Relaxed structures from a DFT study of interstitial H near the interface of pseudomorphic Al0.25Ga0.75N on GaN(0001)

They can include metastable forms and reference structures, such as a clean host or a free molecule. Learned potentials proposed many of the starting structures, and made any amorphous part.

A periodic cell (Al20Ga140HN160, charge -1), relaxed in r2SCAN:
321
Lattice="12.7344 0 0 0 11.0283 0 0 0 25.7721" pbc="T T T"
N 6.364 7.352 0.643
N 3.185 1.845 0.67
N 6.364 1.819 0.687
N 9.544 1.844 0.67
N 12.731 1.847 0.715
N 1.592 4.596 0.716
N 4.776 4.596 0.69
N 7.953 4.596 0.69
N 11.136 4.596 0.716
N 3.164 7.366 0.684
N 9.565 7.366 0.684
N 12.732 7.358 0.663
N 1.589 10.118 0.711
N 4.774 10.101 0.712
N 7.955 10.1 0.712
N 11.139 10.118 0.712
Ga 1.597 0.932 1.345
Ga 4.769 0.915 1.343
Ga 7.959 0.915 1.343
Ga 11.131 0.932 1.345
Ga 6.364 3.659 1.323
Ga 1.584 6.441 1.339
Ga 4.765 6.445 1.311
Ga 7.964 6.445 1.31
Ga 11.145 6.441 1.339
Ga 12.731 9.191 1.341
Ga 3.197 3.681 1.364
Ga 9.531 3.681 1.364
Ga 12.731 3.684 1.359
Ga 3.178 9.192 1.351
Ga 6.364 9.165 1.363
Ga 9.55 9.192 1.351
N 6.364 3.587 3.232
N 4.7 6.477 3.223
N 8.028 6.477 3.223
N 1.592 0.937 3.299
N 4.763 0.894 3.295
N 7.965 0.894 3.295
N 11.136 0.937 3.299
N 3.215 3.695 3.314
N 9.513 3.695 3.313
N 12.731 3.688 3.308
N 1.572 6.438 3.292
N 11.156 6.438 3.292
N 6.364 9.143 3.313
N 3.166 9.204 3.3
N 9.562 9.204 3.3
N 12.731 9.199 3.296
Ga 6.364 1.81 3.917
Ga 3.196 1.858 3.935
Ga 9.532 1.858 3.935
Ga 12.731 1.851 3.934
Ga 1.61 4.598 3.932
Ga 11.118 4.598 3.932
Ga 3.163 7.362 3.918
Ga 9.566 7.362 3.917
Ga 12.732 7.357 3.936
Ga 1.588 10.126 3.932
Ga 4.782 10.084 3.933
Ga 7.946 10.084 3.933
Ga 11.141 10.126 3.932
Ga 4.88 4.657 3.965
Ga 7.849 4.658 3.965
Ga 6.364 7.227 3.968
H 6.364 5.516 4.595
N 3.173 1.835 5.895
N 6.364 1.843 5.885
N 9.556 1.835 5.895
N 12.731 1.839 5.893
N 1.582 4.597 5.893
N 4.731 4.573 5.947
N 7.997 4.573 5.947
N 11.146 4.597 5.893
N 3.183 7.353 5.885
N 6.364 7.403 5.949
N 9.546 7.353 5.884
N 12.731 7.354 5.893
N 1.587 10.109 5.891
N 4.769 10.12 5.894
N 7.96 10.12 5.894
N 11.141 10.109 5.891
Ga 1.588 0.917 6.523
Ga 4.771 0.928 6.52
Ga 7.957 0.928 6.52
Ga 11.14 0.917 6.523
Ga 3.161 3.668 6.54
Ga 6.364 3.689 6.524
Ga 9.567 3.668 6.54
Ga 12.731 3.681 6.522
Ga 1.593 6.434 6.52
Ga 4.782 6.43 6.525
Ga 7.946 6.429 6.525
Ga 11.135 6.434 6.52
Ga 3.184 9.189 6.52
Ga 6.364 9.216 6.54
Ga 9.544 9.189 6.52
Ga 12.731 9.19 6.521
N 1.587 0.918 8.484
N 4.77 0.924 8.483
N 7.957 0.924 8.483
N 11.141 0.918 8.484
N 3.169 3.672 8.502
N 6.364 3.676 8.494
N 9.559 3.672 8.502
N 12.731 3.678 8.487
N 1.589 6.435 8.482
N 4.77 6.437 8.492
N 7.958 6.437 8.492
N 11.139 6.435 8.482
N 3.18 9.193 8.485
N 6.364 9.207 8.502
N 9.548 9.193 8.485
N 12.731 9.191 8.482
Ga 3.178 1.837 9.118
Ga 6.364 1.84 9.115
Ga 9.55 1.837 9.118
Ga 12.731 1.838 9.114
Ga 1.586 4.598 9.12
Ga 4.768 4.596 9.111
Ga 7.96 4.596 9.111
Ga 11.142 4.598 9.12
Ga 3.181 7.353 9.115
Ga 6.364 7.359 9.108
Ga 9.547 7.353 9.115
Ga 12.731 7.353 9.11
Ga 1.587 10.11 9.113
Ga 4.771 10.117 9.119
Ga 7.957 10.117 9.119
Ga 11.141 10.11 9.113
N 3.18 1.838 11.075
N 6.364 1.836 11.078
N 9.549 1.838 11.075
N 12.731 1.837 11.076
N 1.589 4.6 11.08
N 4.769 4.598 11.076
N 7.959 4.598 11.076
N 11.139 4.6 11.08
N 3.179 7.352 11.077
N 6.364 7.355 11.071
N 9.549 7.352 11.077
N 12.731 7.354 11.069
N 1.586 10.112 11.075
N 4.772 10.114 11.079
N 7.956 10.114 11.079
N 11.143 10.112 11.075
Ga 1.589 0.921 11.71
Ga 4.771 0.922 11.712
Ga 7.957 0.922 11.712
Ga 11.139 0.921 11.71
Ga 3.18 3.676 11.708
Ga 6.364 3.679 11.695
Ga 9.548 3.676 11.708
Ga 12.731 3.678 11.701
Ga 1.587 6.437 11.71
Ga 4.774 6.436 11.706
Ga 7.954 6.436 11.706
Ga 11.142 6.437 11.71
Ga 3.179 9.192 11.699
Ga 6.364 9.191 11.707
Ga 9.549 9.192 11.699
Ga 12.731 9.19 11.708
N 6.364 3.678 13.647
N 3.18 9.192 13.649
N 9.548 9.192 13.649
N 1.619 0.938 13.672
N 4.741 0.939 13.674
N 7.987 0.939 13.674
N 11.109 0.938 13.672
N 3.18 3.642 13.672
N 9.548 3.642 13.672
N 12.731 3.677 13.65
N 1.557 6.453 13.673
N 4.803 6.453 13.67
N 7.925 6.453 13.67
N 11.171 6.454 13.673
N 6.364 9.157 13.671
N 12.731 9.156 13.671
Al 3.18 1.84 14.272
Ga 6.364 1.841 14.285
Al 9.548 1.84 14.272
Ga 12.731 1.84 14.286
Ga 1.589 4.597 14.285
Ga 4.772 4.597 14.283
Ga 7.955 4.597 14.283
Ga 11.14 4.597 14.285
Ga 3.181 7.354 14.284
Al 6.364 7.354 14.27
Ga 9.547 7.354 14.284
Al 12.731 7.354 14.273
Ga 1.589 10.111 14.285
Ga 4.772 10.111 14.284
Ga 7.956 10.111 14.284
Ga 11.139 10.111 14.285
N 3.18 1.84 16.166
N 9.549 1.84 16.166
N 6.364 1.876 16.242
N 12.731 1.876 16.242
N 1.558 4.579 16.242
N 4.803 4.579 16.241
N 7.925 4.579 16.241
N 11.171 4.579 16.242
N 3.18 7.39 16.241
N 6.364 7.354 16.165
N 9.548 7.39 16.241
N 12.732 7.355 16.167
N 1.619 10.094 16.242
N 4.741 10.093 16.241
N 7.987 10.093 16.241
N 11.109 10.093 16.242
Ga 1.595 0.925 16.846
Ga 4.766 0.925 16.845
Ga 7.962 0.925 16.845
Ga 11.134 0.924 16.846
Ga 3.18 3.671 16.845
Al 6.364 3.678 16.84
Ga 9.548 3.671 16.845
Al 12.731 3.678 16.841
Ga 1.583 6.439 16.845
Ga 4.778 6.439 16.844
Ga 7.95 6.439 16.844
Ga 11.146 6.439 16.845
Al 3.18 9.192 16.841
Ga 6.364 9.185 16.844
Al 9.548 9.192 16.841
Ga 12.731 9.185 16.846
N 6.364 3.678 18.73
N 12.731 3.677 18.731
N 3.179 9.193 18.73
N 9.549 9.193 18.73
N 1.621 0.941 18.801
N 4.739 0.94 18.799
N 7.99 0.94 18.799
N 11.107 0.94 18.801
N 3.18 3.639 18.8
N 9.548 3.639 18.8
N 1.555 6.454 18.8
N 4.805 6.454 18.799
N 7.923 6.454 18.799
N 11.173 6.454 18.8
N 6.364 9.154 18.798
N 12.731 9.154 18.801
Al 3.18 1.84 19.406
Ga 6.364 1.846 19.407
Al 9.548 1.84 19.406
Ga 12.731 1.847 19.41
Ga 1.582 4.593 19.408
Ga 4.778 4.593 19.406
Ga 7.95 4.593 19.406
Ga 11.146 4.593 19.407
Ga 3.18 7.361 19.407
Al 6.364 7.354 19.404
Ga 9.548 7.361 19.407
Al 12.731 7.355 19.406
Ga 1.594 10.109 19.409
Ga 4.766 10.108 19.406
Ga 7.962 10.108 19.406
Ga 11.134 10.109 19.409
N 3.18 1.84 21.291
N 9.549 1.84 21.291
N 6.364 7.355 21.288
N 12.732 7.356 21.291
N 6.364 1.875 21.361
N 12.731 1.879 21.365
N 1.555 4.577 21.361
N 4.804 4.577 21.359
N 7.924 4.577 21.359
N 11.174 4.577 21.361
N 3.179 7.393 21.36
N 9.55 7.393 21.36
N 1.621 10.094 21.363
N 4.739 10.092 21.358
N 7.989 10.092 21.358
N 11.108 10.094 21.363
Ga 1.596 0.926 21.976
Ga 4.764 0.923 21.971
Ga 7.965 0.923 21.971
Ga 11.133 0.926 21.975
Ga 3.179 3.67 21.971
Al 6.364 3.677 21.967
Ga 9.549 3.67 21.971
Al 12.731 3.679 21.976
Ga 1.58 6.438 21.97
Ga 4.779 6.439 21.967
Ga 7.95 6.439 21.966
Ga 11.148 6.438 21.97
Al 3.18 9.194 21.969
Ga 6.364 9.186 21.968
Al 9.548 9.194 21.969
Ga 12.731 9.185 21.973
N 1.623 0.944 23.928
N 4.733 0.937 23.92
N 7.995 0.938 23.92
N 11.105 0.944 23.928
N 3.178 3.636 23.92
N 9.55 3.636 23.92
N 6.364 3.674 23.852
N 12.731 3.68 23.865
N 1.55 6.452 23.919
N 4.805 6.457 23.914
N 7.923 6.457 23.914
N 11.178 6.453 23.919
N 3.179 9.198 23.856
N 6.364 9.154 23.916
N 9.549 9.198 23.856
N 12.731 9.153 23.925
Al 3.182 1.842 24.547
Ga 6.364 1.836 24.523
Al 9.546 1.842 24.547
Ga 12.731 1.848 24.539
Ga 1.587 4.594 24.54
Ga 4.776 4.594 24.525
Ga 7.953 4.594 24.525
Ga 11.141 4.594 24.54
Ga 3.175 7.363 24.52
Al 6.364 7.355 24.531
Ga 9.554 7.363 24.52
Al 12.731 7.354 24.541
Ga 1.593 10.112 24.536
Ga 4.77 10.106 24.537
Ga 7.958 10.106 24.537
Ga 11.135 10.112 24.536

A periodic cell (Al20Ga140HN160, charge -1), relaxed in r2SCAN:
321
Lattice="12.7344 0 0 0 11.0283 0 0 0 25.7721" pbc="T T T"
N 3.186 1.816 0.644
N 6.387 7.364 0.642
N 12.719 7.364 0.642
N 0.007 1.847 0.718
N 6.365 1.846 0.718
N 9.553 1.845 0.671
N 1.594 4.596 0.691
N 4.778 4.595 0.691
N 7.955 4.596 0.718
N 11.152 4.596 0.718
N 3.186 7.353 0.69
N 9.553 7.36 0.711
N 1.598 10.1 0.714
N 4.773 10.1 0.714
N 7.964 10.118 0.713
N 11.142 10.118 0.714
Ga 1.602 0.915 1.345
Ga 4.77 0.915 1.345
Ga 7.964 0.932 1.347
Ga 11.142 0.932 1.347
Ga 3.186 3.653 1.313
Ga 1.575 6.445 1.312
Ga 4.796 6.445 1.312
Ga 7.956 6.441 1.342
Ga 11.15 6.441 1.342
Ga 0 9.185 1.341
Ga 6.372 9.185 1.341
Ga 0.019 3.687 1.378
Ga 6.353 3.687 1.377
Ga 9.553 3.678 1.35
Ga 3.186 9.171 1.376
Ga 9.553 9.197 1.355
N 3.186 3.586 3.226
N 1.518 6.478 3.224
N 4.854 6.477 3.224
N 1.589 0.895 3.298
N 4.783 0.895 3.298
N 7.961 0.937 3.301
N 11.145 0.937 3.301
N 0.038 3.698 3.323
N 6.335 3.697 3.323
N 9.553 3.685 3.303
N 7.974 6.438 3.295
N 11.132 6.438 3.295
N 3.186 9.146 3.322
N 6.384 9.202 3.295
N 9.553 9.201 3.305
N 12.722 9.202 3.295
Ga 3.186 1.812 3.922
Ga 0.018 1.857 3.934
Ga 6.354 1.857 3.934
Ga 9.553 1.852 3.939
Ga 7.942 4.598 3.934
Ga 11.165 4.598 3.934
Ga 6.387 7.363 3.923
Ga 9.553 7.356 3.934
Ga 12.719 7.363 3.922
Ga 1.602 10.084 3.935
Ga 4.77 10.084 3.935
Ga 7.961 10.126 3.934
Ga 11.146 10.126 3.934
Ga 1.703 4.658 3.966
Ga 4.67 4.657 3.965
Ga 3.186 7.228 3.965
H 3.186 5.515 4.592
N 3.186 1.843 5.888
N 6.378 1.835 5.895
N 9.553 1.839 5.897
N 12.729 1.835 5.895
N 1.553 4.574 5.949
N 4.819 4.574 5.948
N 7.968 4.597 5.895
N 11.138 4.597 5.895
N 0.004 7.353 5.888
N 3.186 7.402 5.948
N 6.368 7.353 5.888
N 9.553 7.354 5.894
N 1.59 10.12 5.896
N 4.782 10.12 5.896
N 7.963 10.109 5.893
N 11.144 10.109 5.893
Ga 1.592 0.928 6.521
Ga 4.779 0.928 6.521
Ga 7.962 0.917 6.525
Ga 11.144 0.917 6.525
Ga 3.185 3.69 6.526
Ga 6.388 3.668 6.541
Ga 9.553 3.681 6.524
Ga 12.717 3.668 6.541
Ga 1.604 6.429 6.526
Ga 4.767 6.429 6.526
Ga 7.957 6.434 6.522
Ga 11.149 6.434 6.522
Ga 0.006 9.19 6.522
Ga 3.186 9.216 6.541
Ga 6.365 9.19 6.522
Ga 9.553 9.19 6.523
N 1.592 0.924 8.485
N 4.78 0.924 8.485
N 7.963 0.918 8.486
N 11.143 0.918 8.486
N 3.186 3.677 8.494
N 6.381 3.672 8.506
N 9.553 3.678 8.486
N 12.725 3.672 8.506
N 1.592 6.437 8.494
N 4.779 6.437 8.494
N 7.961 6.435 8.485
N 11.144 6.435 8.485
N 0.002 9.193 8.485
N 3.186 9.206 8.506
N 6.369 9.193 8.485
N 9.553 9.191 8.486
Ga 0 1.836 9.122
Ga 3.186 1.841 9.115
Ga 6.372 1.836 9.122
Ga 9.553 1.84 9.114
Ga 1.592 4.596 9.113
Ga 4.78 4.596 9.113
Ga 7.966 4.598 9.122
Ga 11.14 4.598 9.122
Ga 0.003 7.354 9.115
Ga 3.186 7.358 9.113
Ga 6.369 7.354 9.114
Ga 9.553 7.352 9.114
Ga 1.59 10.117 9.12
Ga 4.781 10.117 9.12
Ga 7.96 10.11 9.115
Ga 11.146 10.11 9.115
N 0.001 1.835 11.082
N 3.186 1.839 11.074
N 6.37 1.835 11.082
N 9.553 1.84 11.072
N 1.595 4.598 11.078
N 4.776 4.598 11.078
N 7.966 4.6 11.082
N 11.14 4.6 11.082
N 0 7.355 11.073
N 3.186 7.353 11.078
N 6.371 7.355 11.073
N 9.553 7.352 11.076
N 1.589 10.114 11.081
N 4.782 10.114 11.081
N 7.96 10.112 11.076
N 11.146 10.112 11.076
Ga 1.595 0.922 11.714
Ga 4.776 0.922 11.714
Ga 7.963 0.921 11.712
Ga 11.142 0.921 11.712
Ga 0.002 3.678 11.699
Ga 3.186 3.677 11.708
Ga 6.369 3.678 11.699
Ga 9.553 3.676 11.714
Ga 1.593 6.436 11.708
Ga 4.779 6.436 11.708
Ga 7.96 6.437 11.712
Ga 11.146 6.437 11.712
Ga 0.001 9.191 11.712
Ga 3.185 9.193 11.697
Ga 6.37 9.191 11.712
Ga 9.553 9.192 11.699
N 0.001 3.678 13.65
N 6.369 3.678 13.65
N 3.185 9.193 13.649
N 9.553 9.192 13.649
N 1.625 0.94 13.676
N 4.746 0.939 13.676
N 7.993 0.938 13.674
N 11.113 0.938 13.674
N 3.185 3.642 13.673
N 9.553 3.641 13.676
N 1.562 6.453 13.672
N 4.809 6.454 13.672
N 7.93 6.454 13.675
N 11.175 6.454 13.675
N 0.001 9.157 13.674
N 6.37 9.157 13.674
Ga 0.001 1.841 14.287
Al 3.186 1.841 14.275
Ga 6.37 1.841 14.287
Al 9.553 1.84 14.276
Ga 1.593 4.597 14.285
Ga 4.777 4.597 14.285
Ga 7.96 4.597 14.287
Ga 11.145 4.597 14.287
Al 0.002 7.354 14.274
Ga 3.185 7.354 14.284
Al 6.369 7.354 14.274
Ga 9.553 7.355 14.287
Ga 1.594 10.111 14.286
Ga 4.777 10.111 14.286
Ga 7.961 10.111 14.287
Ga 11.144 10.111 14.287
N 3.186 1.84 16.169
N 9.553 1.84 16.169
N 0.001 1.876 16.244
N 6.37 1.876 16.244
N 1.562 4.579 16.243
N 4.808 4.579 16.243
N 7.93 4.579 16.244
N 11.175 4.579 16.244
N 0.002 7.354 16.168
N 3.185 7.39 16.242
N 6.37 7.354 16.168
N 9.553 7.391 16.244
N 1.624 10.093 16.243
N 4.747 10.093 16.243
N 7.992 10.094 16.244
N 11.113 10.093 16.244
Ga 1.6 0.925 16.846
Ga 4.771 0.925 16.846
Ga 7.967 0.925 16.848
Ga 11.138 0.925 16.848
Al 0.002 3.678 16.843
Ga 3.185 3.671 16.846
Al 6.369 3.678 16.843
Ga 9.553 3.671 16.848
Ga 1.588 6.439 16.846
Ga 4.783 6.439 16.846
Ga 7.955 6.439 16.847
Ga 11.15 6.439 16.847
Ga 0.001 9.185 16.847
Al 3.185 9.192 16.841
Ga 6.369 9.185 16.847
Al 9.553 9.193 16.844
N 0.001 3.678 18.732
N 6.369 3.678 18.732
N 3.185 9.192 18.731
N 9.552 9.193 18.734
N 1.626 0.94 18.801
N 4.745 0.94 18.801
N 7.995 0.941 18.803
N 11.111 0.94 18.803
N 3.185 3.639 18.802
N 9.553 3.639 18.802
N 1.56 6.454 18.801
N 4.811 6.455 18.801
N 7.928 6.454 18.802
N 11.177 6.454 18.802
N 0.001 9.154 18.802
N 6.37 9.154 18.802
Ga 0.002 1.847 19.41
Al 3.185 1.839 19.407
Ga 6.37 1.847 19.41
Al 9.553 1.84 19.411
Ga 1.587 4.593 19.408
Ga 4.784 4.594 19.408
Ga 7.955 4.593 19.41
Ga 11.15 4.593 19.41
Al 0.001 7.354 19.407
Ga 3.185 7.361 19.407
Al 6.37 7.354 19.407
Ga 9.553 7.362 19.41
Ga 1.599 10.108 19.408
Ga 4.771 10.108 19.408
Ga 7.967 10.109 19.411
Ga 11.138 10.109 19.411
N 3.186 1.837 21.293
N 9.553 1.841 21.297
N 0 7.355 21.292
N 6.371 7.355 21.292
N 0.001 1.878 21.363
N 6.37 1.878 21.363
N 1.56 4.577 21.361
N 4.811 4.577 21.361
N 7.929 4.577 21.363
N 11.176 4.577 21.363
N 3.186 7.393 21.36
N 9.553 7.394 21.363
N 1.626 10.092 21.36
N 4.745 10.092 21.36
N 7.995 10.094 21.365
N 11.111 10.094 21.365
Ga 1.599 0.923 21.973
Ga 4.773 0.923 21.973
Ga 7.968 0.927 21.978
Ga 11.138 0.926 21.978
Al 0.001 3.677 21.972
Ga 3.185 3.669 21.969
Al 6.37 3.677 21.972
Ga 9.553 3.671 21.978
Ga 1.586 6.439 21.969
Ga 4.785 6.439 21.969
Ga 7.956 6.438 21.972
Ga 11.15 6.438 21.972
Ga 0.002 9.187 21.971
Al 3.185 9.193 21.97
Ga 6.369 9.187 21.971
Al 9.553 9.193 21.975
N 1.625 0.937 23.922
N 4.747 0.937 23.922
N 7.996 0.944 23.93
N 11.11 0.944 23.93
N 3.185 3.633 23.917
N 9.553 3.64 23.93
N -0.001 3.676 23.859
N 6.372 3.676 23.859
N 1.556 6.457 23.916
N 4.815 6.457 23.916
N 7.93 6.453 23.921
N 11.176 6.453 23.921
N 0.001 9.157 23.921
N 3.185 9.195 23.856
N 6.37 9.157 23.921
N 9.553 9.194 23.864
Ga 0.004 1.847 24.542
Al 3.186 1.831 24.532
Ga 6.367 1.847 24.542
Al 9.553 1.843 24.549
Ga 1.589 4.594 24.526
Ga 4.782 4.594 24.526
Ga 7.954 4.594 24.542
Ga 11.151 4.594 24.542
Ga 3.186 7.36 24.525
Al 6.375 7.357 24.53
Ga 9.553 7.359 24.536
Al 12.731 7.357 24.531
Ga 1.6 10.106 24.54
Ga 4.771 10.106 24.54
Ga 7.965 10.112 24.538
Ga 11.141 10.112 24.538

A periodic cell (Al20Ga140HN160, charge +1), relaxed in r2SCAN:
321
Lattice="12.7344 0 0 0 11.0283 0 0 0 25.7721" pbc="T T T"
N 3.176 1.847 0.658
N 6.372 1.849 0.703
N 9.551 1.841 0.663
N 12.732 1.843 0.708
N 1.587 4.598 0.709
N 4.776 4.599 0.711
N 7.958 4.598 0.709
N 11.143 4.597 0.709
N 3.181 7.354 0.709
N 6.367 7.352 0.663
N 9.55 7.357 0.709
N 12.732 7.355 0.664
N 1.587 10.113 0.705
N 4.772 10.114 0.716
N 7.964 10.113 0.705
N 11.139 10.111 0.709
Ga 1.591 0.926 1.323
Ga 4.769 0.944 1.294
Ga 7.966 0.926 1.323
Ga 11.136 0.925 1.327
Ga 3.179 3.679 1.326
Ga 6.368 3.684 1.337
Ga 9.551 3.673 1.328
Ga 12.731 3.679 1.339
Ga 1.582 6.438 1.327
Ga 4.779 6.44 1.329
Ga 7.956 6.438 1.327
Ga 11.146 6.438 1.329
Ga 3.171 9.19 1.321
Ga 6.377 9.184 1.308
Ga 9.552 9.192 1.339
Ga 12.73 9.186 1.327
N 1.59 0.923 3.287
N 7.961 0.923 3.287
N 11.139 0.922 3.288
N 4.772 0.961 3.266
N 3.181 3.682 3.289
N 6.367 3.685 3.297
N 9.55 3.677 3.288
N 12.732 3.679 3.296
N 1.587 6.439 3.291
N 4.776 6.443 3.296
N 7.957 6.439 3.291
N 11.143 6.436 3.289
N 3.179 9.199 3.288
N 6.369 9.196 3.28
N 9.55 9.192 3.296
N 12.733 9.19 3.289
Ga 4.776 10.161 3.765
Ga 6.378 1.85 3.909
Ga 9.553 1.842 3.925
Ga 12.729 1.841 3.921
Ga 3.17 1.851 3.912
Ga 1.587 4.599 3.921
Ga 4.773 4.601 3.922
Ga 7.962 4.599 3.921
Ga 11.14 4.598 3.923
Ga 3.175 7.353 3.917
Ga 6.373 7.354 3.921
Ga 9.553 7.353 3.925
Ga 12.729 7.354 3.928
Ga 1.582 10.115 3.917
Ga 7.965 10.115 3.917
Ga 11.142 10.113 3.92
H 4.769 9.001 5.496
N 4.775 9.973 5.838
N 3.185 1.811 5.875
N 6.362 1.81 5.873
N 9.551 1.839 5.882
N 12.731 1.839 5.88
N 1.593 4.585 5.88
N 4.774 4.592 5.883
N 7.955 4.585 5.88
N 11.141 4.593 5.881
N -0.001 7.348 5.886
N 9.548 7.348 5.884
N 3.182 7.363 5.889
N 6.366 7.363 5.891
N 1.562 10.117 5.881
N 7.985 10.117 5.88
N 11.141 10.112 5.879
Ga 1.572 0.921 6.528
Ga 7.974 0.921 6.528
Ga 11.141 0.919 6.523
Ga 4.774 0.978 6.535
Ga 3.181 3.674 6.521
Ga 6.367 3.674 6.521
Ga 9.553 3.675 6.522
Ga 12.728 3.674 6.522
Ga 1.584 6.417 6.523
Ga 4.773 6.425 6.536
Ga 7.965 6.417 6.523
Ga 11.141 6.426 6.523
Ga 9.573 9.183 6.526
Ga 12.709 9.184 6.526
Ga 3.045 9.165 6.602
Ga 6.5 9.165 6.6
N 1.587 0.911 8.477
N 4.774 0.888 8.454
N 7.96 0.911 8.476
N 11.141 0.912 8.475
N 3.184 3.661 8.471
N 6.363 3.661 8.473
N 9.55 3.671 8.474
N 12.732 3.67 8.476
N 1.591 6.424 8.474
N 4.773 6.426 8.482
N 7.956 6.424 8.474
N 11.141 6.427 8.475
N 3.169 9.182 8.511
N 6.378 9.182 8.508
N 9.55 9.183 8.48
N 12.731 9.184 8.478
Ga 3.175 1.827 9.118
Ga 6.372 1.826 9.12
Ga 9.553 1.836 9.119
Ga 12.728 1.835 9.121
Ga 1.59 4.585 9.119
Ga 4.773 4.583 9.121
Ga 7.96 4.585 9.119
Ga 11.14 4.591 9.119
Ga 3.178 7.329 9.137
Ga 6.369 7.33 9.134
Ga 9.551 7.342 9.121
Ga 12.731 7.343 9.119
Ga 1.569 10.111 9.145
Ga 4.775 10.092 9.132
Ga 7.975 10.111 9.144
Ga 11.142 10.105 9.124
N 3.185 1.828 11.061
N 6.363 1.825 11.066
N 9.549 1.832 11.066
N 12.733 1.829 11.071
N 1.594 4.588 11.069
N 4.771 4.588 11.069
N 7.958 4.589 11.069
N 11.139 4.591 11.07
N -0.001 7.346 11.067
N 3.182 7.341 11.079
N 6.366 7.344 11.074
N 9.549 7.343 11.072
N 1.585 10.106 11.084
N 4.776 10.102 11.072
N 7.958 10.106 11.083
N 11.143 10.104 11.073
Ga 1.59 0.917 11.721
Ga 4.772 0.912 11.72
Ga 7.96 0.917 11.721
Ga 11.139 0.914 11.718
Ga 3.182 3.667 11.715
Ga 6.365 3.668 11.704
Ga 9.55 3.669 11.716
Ga 12.732 3.671 11.704
Ga 1.586 6.425 11.72
Ga 4.775 6.424 11.722
Ga 7.958 6.425 11.72
Ga 11.142 6.427 11.716
Ga 3.18 9.182 11.711
Ga 6.367 9.181 11.722
Ga 9.553 9.182 11.711
Ga 12.729 9.18 11.723
N 6.365 3.67 13.646
N 12.733 3.672 13.647
N 1.622 0.933 13.673
N 4.743 0.931 13.672
N 7.988 0.933 13.673
N 11.11 0.932 13.672
N 3.182 3.634 13.669
N 9.549 3.636 13.67
N 1.559 6.445 13.673
N 4.805 6.445 13.674
N 7.927 6.445 13.672
N 11.172 6.447 13.671
N 6.365 9.149 13.673
N 12.732 9.149 13.675
N 3.182 9.185 13.65
N 9.549 9.185 13.651
Al 3.182 1.833 14.281
Ga 6.365 1.834 14.294
Al 9.55 1.834 14.28
Ga 12.732 1.835 14.293
Ga 1.59 4.589 14.292
Ga 4.774 4.589 14.293
Ga 7.957 4.589 14.292
Ga 11.141 4.59 14.291
Ga 3.182 7.347 14.294
Al 6.366 7.346 14.281
Ga 9.55 7.347 14.294
Al 12.732 7.347 14.281
Ga 1.59 10.105 14.294
Ga 4.773 10.104 14.295
Ga 7.958 10.105 14.294
Ga 11.14 10.105 14.295
N 3.183 1.835 16.171
N 9.549 1.835 16.17
N 6.365 1.871 16.246
N 12.733 1.871 16.245
N 1.56 4.574 16.244
N 4.805 4.574 16.245
N 7.926 4.574 16.244
N 11.172 4.574 16.244
N 6.366 7.349 16.171
N 12.733 7.349 16.171
N 3.182 7.385 16.246
N 9.549 7.385 16.246
N 1.621 10.089 16.245
N 4.743 10.088 16.246
N 7.988 10.089 16.246
N 11.11 10.088 16.246
Al 6.365 3.673 16.847
Al 12.733 3.673 16.846
Al 3.182 9.187 16.848
Al 9.549 9.187 16.847
Ga 1.596 0.92 16.852
Ga 4.768 0.92 16.853
Ga 7.964 0.92 16.852
Ga 11.135 0.92 16.851
Ga 3.182 3.666 16.852
Ga 9.549 3.666 16.851
Ga 1.584 6.433 16.851
Ga 4.78 6.434 16.851
Ga 7.951 6.433 16.851
Ga 11.147 6.434 16.852
Ga 6.366 9.18 16.852
Ga 12.733 9.18 16.852
N 6.365 3.675 18.737
N 12.732 3.675 18.736
N 3.182 9.189 18.738
N 9.549 9.189 18.737
N 1.623 0.937 18.807
N 4.741 0.937 18.807
N 7.99 0.937 18.807
N 11.108 0.937 18.806
N 3.182 3.637 18.806
N 9.549 3.637 18.806
N 1.557 6.451 18.806
N 4.807 6.451 18.806
N 7.924 6.451 18.806
N 11.174 6.451 18.806
N 6.365 9.151 18.807
N 12.733 9.151 18.806
Al 3.182 1.837 19.409
Ga 6.366 1.844 19.41
Al 9.55 1.837 19.408
Ga 12.733 1.844 19.409
Ga 1.584 4.591 19.41
Ga 4.779 4.591 19.41
Ga 7.952 4.591 19.41
Ga 11.147 4.591 19.41
Ga 3.182 7.358 19.41
Al 6.366 7.351 19.409
Ga 9.549 7.357 19.41
Al 12.733 7.351 19.409
Ga 1.596 10.105 19.41
Ga 4.768 10.105 19.411
Ga 7.963 10.105 19.41
Ga 11.135 10.105 19.409
N 3.182 1.839 21.299
N 9.55 1.839 21.297
N 6.366 7.353 21.299
N 12.733 7.352 21.298
N 6.366 1.877 21.369
N 12.732 1.877 21.367
N 1.557 4.577 21.368
N 4.807 4.577 21.368
N 7.925 4.577 21.368
N 11.174 4.577 21.368
N 3.182 7.391 21.369
N 9.55 7.391 21.368
N 1.623 10.091 21.369
N 4.741 10.091 21.37
N 7.99 10.091 21.369
N 11.108 10.091 21.367
Ga 1.596 0.924 21.966
Ga 4.767 0.924 21.968
Ga 7.965 0.924 21.966
Ga 11.135 0.923 21.968
Ga 3.182 3.671 21.967
Al 6.366 3.678 21.968
Ga 9.549 3.67 21.968
Al 12.732 3.677 21.969
Ga 1.583 6.437 21.968
Ga 4.78 6.438 21.968
Ga 7.952 6.437 21.968
Ga 11.147 6.437 21.968
Al 3.182 9.191 21.97
Ga 6.366 9.183 21.968
Al 9.55 9.19 21.969
Ga 12.732 9.183 21.967
N 1.623 0.942 23.925
N 4.739 0.942 23.93
N 7.994 0.942 23.925
N 11.106 0.941 23.927
N 3.182 3.641 23.927
N 9.549 3.638 23.927
N 6.366 3.681 23.863
N 12.732 3.678 23.864
N 1.555 6.455 23.927
N 4.809 6.455 23.927
N 7.923 6.455 23.927
N 11.176 6.455 23.927
N 3.182 9.192 23.867
N 6.366 9.152 23.93
N 9.55 9.191 23.863
N 12.732 9.152 23.926
Al 3.178 1.843 24.528
Ga 6.37 1.847 24.517
Al 9.551 1.841 24.533
Ga 12.731 1.845 24.523
Ga 1.585 4.596 24.524
Ga 4.777 4.596 24.524
Ga 7.955 4.596 24.524
Ga 11.145 4.596 24.524
Ga 3.181 7.356 24.521
Al 6.366 7.352 24.532
Ga 9.55 7.358 24.524
Al 12.732 7.354 24.534
Ga 1.591 10.11 24.52
Ga 4.77 10.11 24.522
Ga 7.964 10.11 24.52
Ga 11.137 10.109 24.523
